Relaxed structures: P63/mmc Ru(10-10) on Pm-3m SrTiO3(100)

4 cells of Ru(10-10) on 3 of SrTiO3(100), with [1-210] along [011]; the film is strained by +2.2% and −3.0% in the plane and +0.4% along its normal. The learned potential PET-MAD placed the film on the substrate, for up to three pairs of terminations. DFT then relaxed up to 6 Å on each side of the interface, with the rest of the substrate held and the rest of the film rigid, and the same atoms of each slab alone.

The strained slab of P63/mmc Ru(10-10) alone (Ru40), relaxed in r2SCAN+rVV10:
40
Lattice="3.902 3.902 0 -7.804 3.902 0 0 0 23.04" pbc="T T F"
Ru -0.483 2.442 6.518
Ru -5.361 3.417 6.518
Ru 1.468 4.393 6.518
Ru -3.41 5.368 6.518
Ru -2.922 2.929 7.254
Ru -7.799 3.905 7.254
Ru -0.971 4.88 7.254
Ru -5.848 5.856 7.254
Ru -1.459 1.466 8.784
Ru 0.492 3.417 8.785
Ru -4.385 4.393 8.785
Ru -2.434 6.344 8.785
Ru -3.897 1.954 9.549
Ru -1.946 3.905 9.549
Ru -6.824 4.88 9.549
Ru -4.873 6.831 9.549
Ru -0.483 2.442 11.136
Ru -5.361 3.417 11.136
Ru 1.468 4.393 11.136
Ru -3.41 5.368 11.136
Ru -2.922 2.93 11.898
Ru -7.799 3.905 11.898
Ru -0.971 4.881 11.898
Ru -5.848 5.856 11.898
Ru -1.459 1.465 13.484
Ru 0.492 3.416 13.484
Ru -4.386 4.392 13.484
Ru -2.434 6.343 13.484
Ru -3.897 1.952 14.251
Ru -1.946 3.903 14.251
Ru -6.824 4.879 14.251
Ru -4.872 6.83 14.251
Ru -0.482 2.44 15.79
Ru -5.359 3.416 15.79
Ru 1.469 4.391 15.79
Ru -3.408 5.367 15.79
Ru -2.921 2.93 16.464
Ru -7.798 3.906 16.464
Ru -0.97 4.881 16.464
Ru -5.847 5.857 16.464

The interface (O45Ru40Sr15Ti15), relaxed in r2SCAN+rVV10:
115
Lattice="3.902 3.902 0 -7.804 3.902 0 0 0 43.2" pbc="T T F"
O -3.856 1.98 6.728
O 0.046 1.98 6.728
O -5.815 3.937 6.722
O -1.913 3.937 6.722
O 1.989 3.937 6.722
O -3.856 5.881 6.728
Ti -2.012 1.905 6.816
Ti 1.89 1.905 6.816
Ti -2.012 5.806 6.816
Sr -3.937 3.886 8.556
Sr -0.035 3.886 8.556
Sr 3.867 3.886 8.556
O -1.932 1.957 8.656
O -5.834 5.859 8.656
O -1.932 5.859 8.656
Ti -1.994 1.948 10.624
Ti 1.908 1.948 10.624
O -3.88 1.952 10.607
O 0.022 1.952 10.607
O -5.825 3.902 10.607
O -1.923 3.902 10.607
O 1.979 3.902 10.607
Ti -1.994 5.85 10.624
O -3.88 5.854 10.607
Sr 0 0 12.546
O -1.951 1.951 12.546
O 1.951 1.951 12.546
Sr -3.902 3.902 12.546
Sr 0 3.902 12.546
O -1.951 5.853 12.546
O -3.902 1.951 14.497
Ti -1.951 1.951 14.497
O 0 1.951 14.497
Ti 1.951 1.951 14.497
O -5.853 3.902 14.497
O -1.951 3.902 14.497
O 1.951 3.902 14.497
O -3.902 5.853 14.497
Ti -1.951 5.853 14.497
Sr 0 0 16.448
O -1.951 1.951 16.448
O 1.951 1.951 16.448
Sr -3.902 3.902 16.448
Sr 0 3.902 16.448
O -1.951 5.853 16.448
O -3.902 1.951 18.399
Ti -1.951 1.951 18.399
O 0 1.951 18.399
Ti 1.951 1.951 18.399
O -5.853 3.902 18.399
O -1.951 3.902 18.399
O 1.951 3.902 18.399
O -3.902 5.853 18.399
Ti -1.951 5.853 18.399
Sr -0.001 0.001 20.308
O -1.918 1.919 20.324
Sr -3.885 3.885 20.302
Sr -0.018 3.92 20.303
O -1.985 5.889 20.325
O 1.951 1.952 20.378
O -3.903 1.954 22.166
O -1.95 3.905 22.166
O 0 1.949 22.338
Ti -1.987 1.986 22.349
Ti 1.948 1.952 22.276
O -5.858 3.905 22.34
O 1.953 3.904 22.338
Ti -1.92 5.819 22.348
O -3.903 5.857 22.339
Sr 3.901 3.9 23.991
Sr -3.947 3.943 24.061
Sr 0.037 3.863 24.062
O -2.131 2.135 24.23
O -1.772 5.678 24.235
O 1.95 1.957 24.34
Ru 1.946 1.966 26.352
Ru -2.768 2.776 26.544
Ru -1.151 5.067 26.537
Ru -0.011 0.024 26.764
Ru -0.391 2.49 27.322
Ru -5.335 3.539 27.326
Ru 1.416 4.303 27.325
Ru -3.525 5.358 27.321
Ru -3.91 1.971 28.799
Ru -1.958 3.923 28.794
Ru 0.979 1.006 28.929
Ru 2.908 2.938 28.929
Ru -1.486 1.499 29.596
Ru 0.471 3.444 29.619
Ru -4.389 4.402 29.618
Ru -2.432 6.346 29.595
Ru -0.007 0.021 31.206
Ru 1.943 1.972 31.224
Ru -2.934 2.948 31.205
Ru -0.984 4.898 31.206
Ru -0.496 2.46 31.971
Ru -5.373 3.436 31.971
Ru 1.455 4.411 31.971
Ru -3.422 5.386 31.971
Ru 0.967 0.996 33.557
Ru -3.91 1.971 33.557
Ru 2.918 2.947 33.557
Ru -1.959 3.922 33.557
Ru -1.471 1.482 34.324
Ru 0.48 3.433 34.324
Ru -4.397 4.409 34.324
Ru -2.446 6.36 34.324
Ru -0.007 0.019 35.862
Ru 1.944 1.97 35.862
Ru -2.933 2.946 35.862
Ru -0.982 4.897 35.862
Ru -0.495 2.461 36.536
Ru -5.372 3.436 36.536
Ru 1.456 4.412 36.536
Ru -3.421 5.387 36.536
